Relaxed structures: P63/mmc AuSn(10-11) on Pm-3m BaSnO3(100)

3 cells of AuSn(10-11) on 5 of BaSnO3(100), with [01-1-1] along [012]; the film is strained by +0.3% and −3.1% in the plane and +2.2% along its normal. The learned potential PET-MAD placed the film on the substrate, for up to three pairs of terminations. DFT then relaxed up to 6 Å on each side of the interface, with the rest of the substrate held and the rest of the film rigid, and the same atoms of each slab alone.

The interface (24 Au, 25 Ba, 75 O and 49 Sn atoms), relaxed in r2SCAN+rVV10:
173
Lattice="4.1233 8.2465 0 -8.2465 4.1233 0 0 0 44.8" pbc="T T F"
O -2.065 2.06 6.615
O -6.188 6.183 6.615
O -2.065 6.183 6.615
O 2.059 6.183 6.615
O -2.065 10.307 6.615
Ba -8.245 4.122 6.739
Ba -4.122 4.122 6.739
Ba 0.001 4.122 6.739
Ba -4.122 8.245 6.739
Ba 0.001 8.245 6.739
Sn -2.063 2.059 8.654
O 0 2.06 8.675
O -6.184 4.122 8.676
O -2.061 4.122 8.676
Sn -6.186 6.183 8.654
O -4.123 6.183 8.675
Sn -2.063 6.183 8.654
O 0 6.183 8.675
Sn 2.061 6.183 8.654
O -6.184 8.245 8.676
O -2.061 8.245 8.676
O 2.062 8.245 8.676
O -4.123 10.307 8.675
Sn -2.063 10.306 8.654
O 0 10.307 8.675
O -2.063 2.062 10.725
O -6.186 6.185 10.725
O -2.063 6.185 10.725
O 2.061 6.185 10.725
O -2.063 10.309 10.725
Ba -4.126 4.12 10.754
Ba -0.003 4.12 10.754
Ba -4.126 8.244 10.754
Ba -0.002 8.244 10.754
Ba 4.121 8.244 10.754
O -4.123 2.062 12.788
Sn -2.062 2.062 12.788
O 0 2.062 12.788
O -6.185 4.123 12.788
O -2.062 4.123 12.788
O 2.062 4.123 12.788
Sn -6.185 6.185 12.788
O -4.123 6.185 12.788
Sn -2.062 6.185 12.788
O 0 6.185 12.788
Sn 2.062 6.185 12.788
O -2.062 8.247 12.788
O 2.062 8.246 12.788
O -4.123 10.308 12.788
Sn -2.062 10.308 12.788
Ba 0 0 14.85
O -2.062 2.062 14.85
Ba -4.123 4.123 14.85
Ba 0 4.123 14.85
O -6.185 6.185 14.85
O -2.062 6.185 14.85
O 2.062 6.185 14.85
Ba -4.123 8.246 14.85
Ba 0 8.246 14.85
O -2.062 10.308 14.85
O -4.123 2.062 16.911
Sn -2.062 2.062 16.911
O 0 2.062 16.911
O -6.185 4.123 16.911
O -2.062 4.123 16.911
O 2.062 4.123 16.911
Sn -6.185 6.185 16.911
O -4.123 6.185 16.911
Sn -2.062 6.185 16.911
O 0 6.185 16.911
Sn 2.062 6.185 16.911
O -2.062 8.247 16.911
O 2.062 8.246 16.911
O -4.123 10.308 16.911
Sn -2.062 10.308 16.911
Ba 0 0 18.973
O -2.062 2.062 18.973
Ba -4.123 4.123 18.973
Ba 0 4.123 18.973
O -6.185 6.185 18.973
O -2.062 6.185 18.973
O 2.062 6.185 18.973
Ba -4.123 8.246 18.973
Ba 0 8.246 18.973
O -2.062 10.308 18.973
Sn -2.067 2.059 21.035
O 0 2.062 20.995
O -6.194 4.112 21.008
Sn -6.186 6.178 21.035
O -4.132 6.198 21.012
Sn -2.065 6.192 21.034
O 0.005 6.153 21.041
Sn 2.065 6.181 21.043
O 2.045 8.243 20.992
O -2.036 8.257 21.002
O -4.128 10.307 20.994
Sn -2.07 10.305 21.038
O -4.132 2.074 21.059
O -2.084 4.123 21.056
O -6.173 8.243 21.072
Ba 0.003 8.23 23.04
Ba 4.111 8.248 22.99
O -1.973 1.948 23.094
Ba 0.005 4.099 23.052
Ba -4.127 4.153 23.052
O -6.228 6.047 23.106
O -2.117 6.307 23.07
O 2.153 6.306 23.124
Ba -4.112 8.24 23.089
O -2.21 10.3 23.137
O -1.993 4.101 24.825
O -0.048 6.28 24.825
O -6.176 8.224 24.81
O -0.061 10.281 24.784
O -4.078 6.073 25.016
Sn -2.16 2.137 25.16
Sn -2.027 6.089 25.152
Sn 1.946 6.115 25.196
Sn -6.087 6.258 25.182
Sn -2.025 10.308 25.214
O 0.009 1.881 25.314
O -6.372 4.172 25.41
O -2.33 8.255 25.382
O 2.217 8.315 25.372
O -4.119 10.576 25.356
Sn -0.043 0.049 26.424
Au -3.753 2.463 27.468
Sn -2.987 7.936 27.455
Au -5.5 7.115 27.835
Sn 1.58 5.431 28.013
Au -1.097 6.111 27.975
Sn -1.399 3.436 28.201
Au -2.248 10.353 28.349
Au 0.6 1.603 28.68
Sn -5.14 4.535 28.657
Sn 0.415 8.299 28.7
Au 3.237 7.467 28.866
Au -4.353 9.08 29.88
Au -2.845 5.169 30.056
Au -1.658 1.529 30.304
Sn -0.621 6.085 31.29
Sn -2.167 10.162 31.265
Sn 0.81 2.011 31.434
Au 0.256 8.701 31.521
Au -5.18 4.555 31.566
Au 1.774 4.62 31.635
Sn 2.753 7.218 31.722
Sn -4.082 7.14 31.779
Sn -2.914 3.112 32.023
Au -7.314 3.863 33.182
Au -0.442 3.863 33.182
Au -1.816 7.987 33.182
Sn -5.023 4.619 34.6
Sn 1.849 4.619 34.6
Sn 0.475 8.742 34.6
Au -2.622 3.132 34.787
Au -3.997 7.255 34.787
Au 2.875 7.255 34.787
Sn -0.244 1.637 34.965
Sn -1.619 5.76 34.965
Sn -2.993 9.884 34.965
Au -6.202 6.516 36.391
Au 0.671 6.516 36.391
Au -0.704 10.639 36.391
Au -0.341 1.584 37.806
Sn -2.536 3.142 37.766
Au -1.716 5.707 37.806
Sn -3.911 7.266 37.766
Sn 2.962 7.266 37.766
Au -3.09 9.83 37.806
Sn -6.12 4.25 38.15
Sn 0.753 4.25 38.15
Sn -0.622 8.373 38.15

The strained slab of P63/mmc AuSn(10-11) alone (24 Au and 24 Sn atoms), relaxed in r2SCAN+rVV10:
48
Lattice="4.1233 8.2465 0 -8.2465 4.1233 0 0 0 25.6" pbc="T T F"
Sn -7.342 3.891 7.022
Au -4.138 2.536 7.899
Au -5.596 6.909 7.9
Sn -1.732 3.45 8.495
Sn -3.121 7.617 8.498
Au 0.365 1.728 8.922
Sn 1.577 5.03 8.909
Sn 0.466 8.343 8.916
Au -2.475 10.253 8.926
Au -0.91 6.037 8.984
Au 3.09 7.376 8.97
Sn -5.374 4.553 9.249
Au -3.091 5.319 10.537
Au -1.749 1.409 10.617
Au -4.361 9.245 10.618
Sn 0.634 2.001 11.823
Sn -2.101 10.203 11.825
Au 1.524 4.623 11.874
Sn -0.835 6.07 11.865
Au 0.187 8.641 11.877
Au -5.276 4.587 12.104
Sn 2.651 7.23 12.267
Sn -2.925 3.103 12.396
Sn -4.287 7.186 12.398
Au -7.389 3.887 13.67
Au -0.517 3.887 13.67
Au -1.891 8.01 13.67
Sn -5.097 4.642 15.088
Sn 1.775 4.642 15.088
Sn 0.4 8.766 15.088
Au -2.697 3.155 15.275
Au -4.072 7.278 15.275
Au 2.801 7.278 15.275
Sn -0.319 1.66 15.453
Sn -1.693 5.784 15.453
Sn -3.068 9.907 15.453
Au -6.276 6.539 16.879
Au 0.596 6.539 16.879
Au -0.778 10.662 16.879
Au -0.416 1.607 18.294
Sn -2.611 3.166 18.254
Au -1.79 5.73 18.294
Sn -3.985 7.289 18.254
Sn 2.887 7.289 18.254
Au -3.165 9.854 18.294
Sn -6.194 4.273 18.637
Sn 0.678 4.273 18.637
Sn -0.697 8.396 18.637

The interface (24 Au, 25 Ba, 75 O and 49 Sn atoms), relaxed in r2SCAN+rVV10:
173
Lattice="4.1233 8.2465 0 -8.2465 4.1233 0 0 0 44.8" pbc="T T F"
O -2.065 2.06 6.542
O -6.188 6.183 6.542
O -2.065 6.183 6.542
O 2.059 6.183 6.542
O -2.065 10.307 6.542
Ba -8.245 4.122 6.667
Ba -4.122 4.122 6.667
Ba 0.001 4.122 6.667
Ba -4.122 8.245 6.667
Ba 0.001 8.245 6.667
Sn -2.063 2.059 8.581
O 0 2.06 8.603
O -6.184 4.122 8.603
O -2.061 4.122 8.603
Sn -6.186 6.183 8.581
O -4.123 6.183 8.603
Sn -2.063 6.183 8.581
O 0 6.183 8.603
Sn 2.061 6.183 8.581
O -6.184 8.245 8.603
O -2.061 8.245 8.603
O 2.062 8.245 8.603
O -4.123 10.307 8.603
Sn -2.063 10.306 8.581
O 0 10.307 8.603
O -2.063 2.062 10.652
Ba -4.126 4.12 10.681
Ba -0.003 4.12 10.681
O -6.186 6.185 10.652
O -2.063 6.185 10.652
O 2.061 6.185 10.652
Ba -4.126 8.244 10.681
Ba -0.002 8.244 10.681
Ba 4.121 8.244 10.681
O -2.063 10.309 10.652
O -4.123 2.062 12.716
Sn -2.062 2.062 12.716
O 0 2.062 12.716
O -6.185 4.123 12.716
O -2.062 4.123 12.716
O 2.062 4.123 12.716
Sn -6.185 6.185 12.716
O -4.123 6.185 12.716
Sn -2.062 6.185 12.716
O 0 6.185 12.716
Sn 2.062 6.185 12.716
O -2.062 8.247 12.716
O 2.062 8.246 12.716
O -4.123 10.308 12.716
Sn -2.062 10.308 12.716
Ba 0 0 14.777
O -2.062 2.062 14.777
Ba -4.123 4.123 14.777
Ba 0 4.123 14.777
O -6.185 6.185 14.777
O -2.062 6.185 14.777
O 2.062 6.185 14.777
Ba -4.123 8.246 14.777
Ba 0 8.246 14.777
O -2.062 10.308 14.777
O -4.123 2.062 16.839
Sn -2.062 2.062 16.839
O 0 2.062 16.839
O -6.185 4.123 16.839
O -2.062 4.123 16.839
O 2.062 4.123 16.839
Sn -6.185 6.185 16.839
O -4.123 6.185 16.839
Sn -2.062 6.185 16.839
O 0 6.185 16.839
Sn 2.062 6.185 16.839
O -2.062 8.247 16.839
O 2.062 8.246 16.839
O -4.123 10.308 16.839
Sn -2.062 10.308 16.839
Ba 0 0 18.9
O -2.062 2.062 18.9
Ba -4.123 4.123 18.9
Ba 0 4.123 18.9
O -6.185 6.185 18.9
O -2.062 6.185 18.9
O 2.062 6.185 18.9
Ba -4.123 8.246 18.9
Ba 0 8.246 18.9
O -2.062 10.308 18.9
O 0.014 2.035 20.929
O -2.054 4.136 20.918
O 2.057 4.126 20.903
Sn -2.064 6.186 20.941
O -2.069 8.233 20.939
O -4.136 10.329 20.932
Sn -2.052 2.07 20.982
O -6.153 4.127 21.009
Sn -6.177 6.197 20.965
O -4.119 6.21 20.97
O -0.003 6.183 20.978
Sn 2.061 6.176 20.974
O 2.025 8.246 21.01
Sn -2.079 10.3 20.976
O -0.005 10.302 21.014
Ba -4.118 4.142 22.947
Ba 0.037 4.103 22.944
O -1.903 2.23 23.039
O -2.079 6.151 23.049
O -6.167 6.385 23.049
Ba 4.099 8.235 22.983
Ba -0.033 8.254 22.962
O -2.246 10.153 23.034
O 2.117 6.009 23.07
Ba -4.137 8.265 23.055
O -4.128 2.104 24.551
O -6.222 4.194 24.614
O 2.006 8.212 24.623
Sn -2.181 1.942 25.126
Sn -6.207 6.139 25.119
Sn -2.027 6.152 25.061
Sn -1.955 10.458 25.091
O -0.017 2.487 25.212
O -0.008 5.757 25.177
Sn 2.073 6.267 25.174
O -4.063 5.888 25.323
O -5.814 8.242 25.336
O -2.062 8.182 25.308
O -4.068 10.612 25.401
O -2.108 4.108 25.609
Sn -0.256 4.051 26.818
Sn -3.938 4.73 27.244
Sn -3.927 11.874 27.359
Sn -2.238 8.215 27.531
Sn -5.193 8.317 27.488
Au -1.232 10.726 27.692
Au -6.396 5.903 27.824
Sn 1.174 9.273 27.805
Au 1.758 6.556 27.91
Au -1.905 5.784 28.689
Au -0.68 2.03 29.029
Au -3.345 10.206 29.489
Sn 0.149 6.719 30.319
Sn -5.045 2.771 30.512
Au 2.552 5.238 30.544
Sn -6.635 6.693 30.519
Au -4.091 5.412 30.709
Au 1.356 9.425 30.74
Sn -1.785 3.882 30.849
Sn -3.214 7.929 31.037
Sn 3.623 7.921 31.057
Au -6.342 4.551 32.284
Au 0.53 4.551 32.284
Au -0.844 8.675 32.284
Sn -4.025 5.321 33.64
Sn -5.399 9.444 33.64
Sn 1.473 9.444 33.64
Au -1.635 3.83 33.877
Au -3.01 7.953 33.877
Au 3.862 7.953 33.877
Sn 0.743 2.332 34.071
Sn -0.631 6.455 34.071
Sn -2.005 10.578 34.071
Au -3.829 3.094 35.455
Au -5.203 7.217 35.455
Au 1.669 7.217 35.455
Sn -1.476 3.866 36.758
Sn -2.85 7.99 36.758
Sn -4.224 12.113 36.758
Au 0.871 2.36 37.021
Au -0.503 6.483 37.021
Au -1.878 10.606 37.021
Sn -5.137 4.942 37.368
Sn 1.736 4.942 37.368
Sn 0.361 9.066 37.368
Au -1.444 1.585 38.286
Au -2.818 5.708 38.286
Au -4.192 9.832 38.286

The strained slab of P63/mmc AuSn(10-11) alone (24 Au and 24 Sn atoms), relaxed in r2SCAN+rVV10:
48
Lattice="4.1233 8.2465 0 -8.2465 4.1233 0 0 0 24" pbc="T T F"
Sn -7.552 4.147 6.467
Sn -0.678 4.147 6.467
Sn -2.054 8.271 6.467
Au -5.091 2.662 6.933
Sn -4.307 5.215 6.947
Sn 2.568 5.216 6.942
Au -6.466 6.787 6.933
Au 0.408 6.786 6.933
Sn 1.193 9.339 6.945
Au -0.632 1.88 8.206
Au -2.006 6.004 8.204
Au -3.381 10.128 8.208
Sn -5.24 2.645 9.72
Sn -6.615 6.768 9.72
Sn 0.256 6.768 9.72
Au -4.19 5.279 9.86
Au -5.566 9.401 9.857
Au 1.307 9.402 9.859
Sn -1.752 3.799 10.009
Sn -3.127 7.922 10.009
Sn 3.745 7.922 10.01
Au -6.356 4.573 11.486
Au 0.516 4.573 11.486
Au -0.859 8.696 11.486
Sn -4.039 5.342 12.842
Sn -5.414 9.465 12.842
Sn 1.458 9.465 12.842
Au -1.65 3.851 13.079
Au -3.024 7.974 13.079
Au 3.848 7.974 13.079
Sn 0.729 2.353 13.273
Sn -0.645 6.476 13.273
Sn -2.02 10.6 13.273
Au -3.843 3.115 14.657
Au -5.218 7.238 14.657
Au 1.655 7.238 14.657
Sn -1.49 3.888 15.959
Sn -2.865 8.011 15.959
Sn -4.239 12.134 15.959
Au 0.857 2.381 16.223
Au -0.518 6.504 16.223
Au -1.892 10.627 16.223
Sn -5.151 4.963 16.57
Sn 1.721 4.963 16.57
Sn 0.347 9.087 16.57
Au -1.458 1.606 17.488
Au -2.833 5.73 17.488
Au -4.207 9.853 17.488

The interface (24 Au, 25 Ba, 75 O and 49 Sn atoms), relaxed in r2SCAN+rVV10:
173
Lattice="4.1233 8.2465 0 -8.2465 4.1233 0 0 0 44.8" pbc="T T F"
O -0.001 2.059 6.537
O -6.182 4.122 6.537
O -2.059 4.122 6.537
O -4.124 6.182 6.537
O -0.001 6.182 6.537
O -6.182 8.245 6.537
O -2.059 8.245 6.537
O 2.064 8.245 6.537
O -4.124 10.306 6.537
O -0.001 10.306 6.537
Sn -2.063 2.06 6.555
Sn -6.187 6.184 6.555
Sn -2.063 6.184 6.555
Sn 2.06 6.184 6.555
Sn -2.063 10.307 6.555
Ba -4.125 4.12 8.528
Ba -0.002 4.12 8.528
Ba -4.125 8.243 8.528
Ba -0.002 8.243 8.528
Ba 4.122 8.243 8.528
O -2.062 2.061 8.582
O -6.185 6.184 8.582
O -2.062 6.184 8.582
O 2.062 6.184 8.582
O -2.062 10.307 8.582
O -4.123 2.061 10.638
Sn -2.061 2.06 10.644
O 0.001 2.061 10.638
O -6.183 4.122 10.639
O -2.059 4.122 10.639
Sn -6.184 6.183 10.644
O -4.123 6.184 10.638
Sn -2.061 6.183 10.644
O 0.001 6.184 10.638
Sn 2.062 6.183 10.644
O -6.183 8.245 10.639
O -2.059 8.245 10.639
O 2.064 8.245 10.639
O -4.122 10.308 10.638
Sn -2.061 10.306 10.644
Ba 0 0 12.698
O -2.062 2.062 12.698
Ba -4.123 4.123 12.698
Ba 0 4.123 12.698
O -6.185 6.185 12.698
O -2.062 6.185 12.698
O 2.062 6.185 12.698
Ba -4.123 8.246 12.698
Ba 0 8.246 12.698
O -2.062 10.308 12.698
O -4.123 2.062 14.76
Sn -2.062 2.062 14.76
O 0 2.062 14.76
O -6.185 4.123 14.76
O -2.062 4.123 14.76
O 2.062 4.123 14.76
Sn -6.185 6.185 14.76
O -4.123 6.185 14.76
Sn -2.062 6.185 14.76
O 0 6.185 14.76
Sn 2.062 6.185 14.76
O -2.062 8.247 14.76
O 2.062 8.246 14.76
O -4.123 10.308 14.76
Sn -2.062 10.308 14.76
Ba 0 0 16.822
O -2.062 2.062 16.822
Ba -4.123 4.123 16.822
Ba 0 4.123 16.822
O -6.185 6.185 16.822
O -2.062 6.185 16.822
O 2.062 6.185 16.822
Ba -4.123 8.246 16.822
Ba 0 8.246 16.822
O -2.062 10.308 16.822
O -4.123 2.062 18.883
Sn -2.062 2.062 18.883
O 0 2.062 18.883
O -6.185 4.123 18.883
O -2.062 4.123 18.883
O 2.062 4.123 18.883
Sn -6.185 6.185 18.883
O -4.123 6.185 18.883
Sn -2.062 6.185 18.883
O 0 6.185 18.883
Sn 2.062 6.185 18.883
O -2.062 8.247 18.883
O 2.062 8.246 18.883
O -4.123 10.308 18.883
Sn -2.062 10.308 18.883
Ba -0.005 0.002 20.926
O -2.034 2.042 20.944
Ba -4.12 4.131 20.922
Ba 0.007 4.125 20.917
O -2.046 6.195 20.939
Ba -0.003 8.244 20.922
Ba -4.128 8.251 20.911
O -2.1 10.341 20.943
O -6.197 6.203 20.953
O 2.062 6.162 20.956
O -2.038 4.122 22.939
O -4.141 2.077 22.953
Sn -2.064 2.052 22.99
Sn -6.162 6.184 23.024
O -4.129 6.188 22.956
Sn -2.05 6.186 22.995
O 0.011 6.185 23.023
Sn 2.04 6.194 23.037
O 2.054 8.235 23.005
O -2.06 8.263 22.958
O -4.156 10.317 23.05
Sn -2.078 10.335 22.992
O 0.038 2.036 23.056
O -6.186 4.143 23.057
O 2.051 4.13 23.099
Ba -4.041 8.238 24.904
O -2.081 2.092 24.994
Ba -0.094 4.022 24.958
Ba -4.022 4.076 25.001
O -2.123 6.173 25.009
Ba -0.054 8.374 24.983
O -2.067 10.299 25.033
Ba -0.047 0.026 25.054
O -6.06 6.206 25.166
O 2.03 6.285 25.173
Sn 1.452 6.292 27.265
Sn -5.707 6.37 27.323
Au -2.493 9.898 27.301
Au -1.181 5.897 27.43
Au 0.226 1.531 28.139
Au -4.997 8.803 28.34
Sn -4.303 2.265 28.455
Au -3.647 5.018 28.477
Au 1.889 8.688 28.483
Sn -1.321 3.562 28.846
Sn -2.594 7.646 28.936
Sn -4.005 11.346 29.017
Au 1.205 4.119 30.134
Au -5.651 4.073 30.182
Au -0.201 8.335 30.247
Sn -4.754 9.021 31.405
Sn -3.374 4.953 31.47
Sn 2.155 9.047 31.48
Au -0.993 3.44 31.672
Au -2.336 7.553 31.794
Au -3.71 11.665 31.788
Sn -6.831 6.047 31.934
Sn 0.07 6.058 31.926
Sn -1.352 10.184 32.053
Au -3.128 2.723 33.309
Au -4.503 6.846 33.309
Au 2.37 6.846 33.309
Sn -0.837 3.478 34.728
Sn -2.211 7.602 34.728
Sn -3.586 11.725 34.728
Au -6.683 6.114 34.915
Au 0.189 6.114 34.915
Au -1.185 10.238 34.915
Sn -4.305 4.62 35.093
Sn -5.679 8.743 35.093
Sn 1.193 8.743 35.093
Au -0.641 1.252 36.519
Au -2.016 5.375 36.519
Au -3.39 9.498 36.519
Au -4.402 4.566 37.934
Sn -6.597 6.125 37.894
Sn 0.275 6.125 37.894
Au -5.777 8.69 37.934
Au 1.096 8.69 37.934
Sn -1.099 10.248 37.894
Sn -1.934 3.109 38.277
Sn -3.308 7.232 38.277
Sn 3.564 7.233 38.277
